Relaxed point defects in SbHfSc7W11O48 (P1)

Each is one defect in a periodic cell, named by the atoms that it adds and removes. Nearby atoms may have rearranged, and its site needn't be the most stable one. Unless it was free, the lattice is the bulk crystal's, which may come from another functional.

One O vacancy (Hf2O95Sb2Sc14W22), relaxed in r2SCAN:
135
Lattice="-9.7193 -0.0033 9.6118 -0.0074 -0.0248 -19.2311 -19.4564 -13.365 28.8218" pbc="T T T"
O -0.682 -0.401 -17.593
O -5.027 -3.183 -11.475
O -5.564 -0.326 -11.237
W -6.001 -1.955 -10.637
O -5.675 -2.031 -8.909
O -0.681 -0.429 -7.79
Sc -4.561 -1.587 -7.184
O -7.687 -4.398 -6.183
O -6.131 -0.913 -6.189
O -3.269 -1.162 -5.56
Sb -7.331 -0.121 -5.032
O -8.015 -1.395 -3.866
W -10.887 -4.765 -3.813
O -10.928 -0.894 -3.695
O -1.182 -0.816 -3.634
O -10.457 -6.366 -3.19
O -9.937 -3.538 -2.959
Sc -9.399 -1.6 -2.425
O -5.116 -3.203 -1.682
O -5.65 -0.354 -1.643
O -7.811 -2.237 -1.149
W -6.089 -1.933 -0.93
O -12.943 -5.446 -0.817
O -10.666 -1.745 -0.748
W -12.183 -6.693 0.194
O -8.099 -5.563 0.803
O -5.759 -1.88 0.815
W -10.864 -1.93 1.009
O -13.402 -7.517 1.183
O -10.977 -5.929 1.239
O -12.561 -2.272 1.37
O -9.834 -3.257 1.608
Sc -4.384 -1.67 2.346
Sc -14.936 -8.278 2.379
Sc -9.44 -5.111 2.377
O -15.311 -6.34 3.067
O -14.637 -3.545 3.091
O -5.104 -3.393 3.165
O -7.782 -4.47 3.504
W -15.706 -4.767 3.786
O -10.676 -4.766 4.017
O -13.69 -8.522 4.055
O -3.448 -1.145 4.119
Sb -7.066 -0.172 4.3
O -18.586 -8.662 5.525
O -15.467 -4.841 5.547
O -7.962 -1.224 5.634
W -13.443 -8.603 5.804
W -10.89 -4.738 5.781
O -12.598 -4.407 6.163
O -10.451 -6.324 6.444
O -14.482 -9.885 6.499
O -13.857 -7.051 6.537
O -9.844 -3.505 6.49
Sc -9.236 -1.563 7.028
Sc -19.785 -8.302 7.171
Sc -14.267 -5.084 7.218
O -19.403 -10.2 7.896
O -16.626 -11.089 8.209
O -18.227 -7.537 8.318
O -15.831 -5.892 8.345
O -7.714 -2.239 8.358
W -18.347 -11.446 8.585
O -21.115 -7.884 8.75
O -10.581 -1.869 8.791
O -12.986 -5.438 8.856
W -17.023 -6.736 9.348
W -12.159 -6.637 9.871
O -18.555 -11.496 10.342
O -16.208 -7.958 10.344
O -8.116 -5.537 10.39
W -10.799 -1.941 10.529
O -21.473 -11.227 10.882
O -13.349 -7.502 10.859
O -10.987 -5.815 10.918
O -12.526 -2.297 10.921
O -9.757 -3.193 11.227
Sc -19.739 -11.838 12.035
Sc -14.928 -8.292 11.972
Sc -9.359 -5.066 12.012
O -19.357 -9.878 12.629
O -15.316 -6.268 12.586
O -18.786 -7.061 12.746
O -16.613 -8.922 13.052
O -18.369 -12.545 13.252
W -18.336 -8.643 13.392
W -15.781 -4.77 13.403
O -21.219 -12.21 13.544
O -13.758 -8.473 13.707
O -10.548 -4.669 13.676
W -21.931 -13.381 14.653
O -15.502 -4.948 15.143
O -25.763 -12.267 15.156
O -18.591 -8.647 15.151
W -13.451 -8.611 15.439
O -21.459 -8.954 15.743
O -12.617 -4.466 15.671
O -22.961 -12.519 15.825
O -14.461 -9.92 16.15
O -13.852 -7.086 16.222
Hf -24.73 -11.808 16.713
Sc -19.778 -8.249 16.813
Sc -14.255 -5.08 16.815
O -19.366 -10.131 17.584
O -16.61 -11.09 17.858
O -18.165 -7.496 17.886
O -15.784 -5.837 18.002
W -18.343 -11.434 18.207
O -23.484 -11.431 18.448
O -21.047 -7.797 18.426
W -17.001 -6.701 18.96
O -18.538 -11.59 19.949
O -16.219 -7.924 19.981
W -23.127 -11.455 20.198
O -21.404 -11.217 20.47
O -23.59 -13.032 20.854
O -24.073 -10.175 21.011
Sc -19.669 -11.843 21.741
O -19.332 -9.809 22.199
O -18.716 -7.006 22.374
O -16.584 -8.929 22.676
O -18.252 -12.45 22.888
W -18.304 -8.614 22.999
O -21.177 -12.105 23.239
W -21.888 -13.346 24.273
O -25.873 -12.199 24.824
O -21.456 -8.955 25.306
O -23.051 -12.575 25.415
Hf -24.708 -11.814 26.373
O -28.506 -12.955 27.033
O -23.525 -11.536 28.114
W -23.188 -11.481 29.868
O -23.66 -13.03 30.608
O -24.126 -10.178 30.607
O -28.483 -12.987 36.754
